Relaxed point defects in NaKP2BCs (P4/nmm)

Each is one defect in a periodic cell, named by the atoms that it adds and removes. Nearby atoms may have rearranged, and its site needn't be the most stable one. Unless it was free, the lattice is the bulk crystal's, which may come from another functional.

Be in place of one B atom (B7BeCs8K8Na8P16, atomic moments summing to 0.4 μB), relaxed in r2SCAN:
48
Lattice="10.527 0 0 0 10.527 0 0 0 13.285" pbc="T T T"
Na 6.594 9.208 -0.001
P 1.322 1.319 1.056
P 6.582 1.321 1.248
P 1.313 6.585 1.248
P 6.574 6.587 1.258
Be 1.324 1.306 3.009
B 6.579 1.316 3.018
Cs 3.966 3.967 2.971
Cs 9.15 4.01 2.968
B 1.316 6.581 3.018
B 6.577 6.583 3.026
Cs 4.015 9.148 2.961
Cs 9.191 9.193 2.972
P 6.576 1.311 4.782
P 1.317 6.579 4.782
P 6.58 6.58 4.79
P 1.308 1.317 4.958
K 6.572 3.941 6.634
K 3.942 6.569 6.632
K 9.214 6.583 6.635
K 6.587 9.214 6.633
K 3.969 1.332 6.713
K 9.177 1.298 6.723
K 1.332 3.975 6.722
K 1.298 9.188 6.713
P 3.978 3.974 8.5
P 9.178 3.975 8.522
P 3.976 9.177 8.525
P 9.18 9.176 8.504
Cs 6.581 1.321 10.335
B 3.974 3.977 10.263
B 9.198 3.961 10.284
Cs 1.314 6.581 10.335
Cs 6.583 6.574 10.289
B 3.956 9.202 10.287
B 9.183 9.185 10.267
Cs 1.31 1.327 10.376
P 3.975 3.981 12.03
P 9.186 9.191 12.034
P 9.21 3.954 12.055
P 3.947 9.217 12.058
Na 1.359 3.953 13.25
Na 9.219 1.285 13.253
Na 3.956 1.367 13.255
Na 6.575 3.971 13.282
Na 3.955 6.581 13.283
Na 9.191 6.594 13.282
Na 1.271 9.217 13.254

Be in place of one B atom (B15BeCs16K16Na16P32, charge -1), relaxed in r2SCAN:
96
Lattice="-10.527 -10.527 0 10.527 -10.527 0 0 -10.527 13.285" pbc="T T T"
Na -3.939 -17.106 0.013
Na -6.58 -14.472 0.007
Na -1.324 -14.486 0.015
Na 3.948 -14.472 0.015
Na -3.967 -11.853 0.016
Na 1.32 -11.845 0.007
Na 6.589 -11.846 0.029
Na -1.32 -9.205 0.008
Na 3.954 -9.204 0.011
Na -3.947 -6.577 0.02
Na 1.319 -6.573 0.008
Na -1.317 -3.939 0.024
P 1.318 -19.735 1.088
P 1.314 -14.482 1.24
P -3.953 -9.214 1.24
P 1.319 -9.209 1.245
P 6.59 -9.21 1.241
P 1.318 -3.936 1.242
P -3.951 -14.479 1.259
P 6.58 -14.475 1.26
Cs -1.263 -17.163 2.984
Cs 3.895 -17.161 2.984
B -3.948 -14.476 3.029
B 1.316 -14.461 3.01
B 6.58 -14.475 3.03
Cs -1.323 -11.85 2.952
Cs 3.952 -11.85 2.958
Cs -6.636 -11.79 2.986
Cs 9.266 -11.793 2.986
B -3.934 -9.212 3.01
B 1.317 -9.21 3.015
B 6.566 -9.211 3.012
Cs -1.323 -6.574 2.958
Cs 3.954 -6.572 2.957
B 1.316 -3.961 3.013
Be 1.315 -19.738 3.054
P -3.983 -19.738 4.775
P -9.213 -14.51 4.776
P -3.948 -14.474 4.793
P 6.579 -14.475 4.794
P 1.315 -14.441 4.774
P -3.916 -9.21 4.774
P 1.315 -9.21 4.779
P 1.314 -19.739 5.01
K -3.938 -17.107 6.627
K 6.57 -17.109 6.628
K -6.581 -14.465 6.627
K -1.315 -14.484 6.628
K 3.946 -14.485 6.629
K 9.212 -14.465 6.628
K -3.956 -11.84 6.627
K 1.315 -11.828 6.643
K 6.59 -11.842 6.628
K -1.303 -9.212 6.644
K 3.931 -9.211 6.645
K 1.316 -6.595 6.645
K 1.316 -22.373 6.677
K -1.318 -19.739 6.677
K 3.949 -19.739 6.676
K 1.316 -17.106 6.676
P -1.345 -22.402 8.543
P 3.979 -22.4 8.54
P -6.575 -17.1 8.465
P -1.344 -17.076 8.541
P 3.98 -17.076 8.541
P 9.206 -17.1 8.464
P -1.32 -11.848 8.464
P 3.955 -11.85 8.464
B -1.338 -27.612 10.229
B -6.558 -22.393 10.23
B -6.558 -17.082 10.23
B -1.338 -11.864 10.23
Cs -3.946 -25.003 10.326
Cs 1.315 -25.012 10.342
B -1.33 -22.385 10.305
B 3.961 -22.381 10.302
Cs -3.958 -19.74 10.347
Cs 1.319 -19.739 10.275
Cs 6.592 -19.739 10.343
B -1.327 -17.092 10.303
B 3.962 -17.093 10.302
Cs -3.947 -14.476 10.328
Cs 1.317 -14.462 10.343
Cs -9.212 -19.734 10.415
P -1.347 -27.603 11.996
P -6.551 -22.401 11.997
P -6.544 -17.069 11.998
P -1.349 -11.874 11.998
P -1.317 -22.367 12.076
P 3.947 -22.36 12.073
P -1.31 -17.105 12.075
P 3.945 -17.108 12.074
Na -1.268 -30.261 13.277
Na 1.321 -27.684 13.274
Na -9.207 -22.313 13.276
Na -6.619 -19.73 13.278
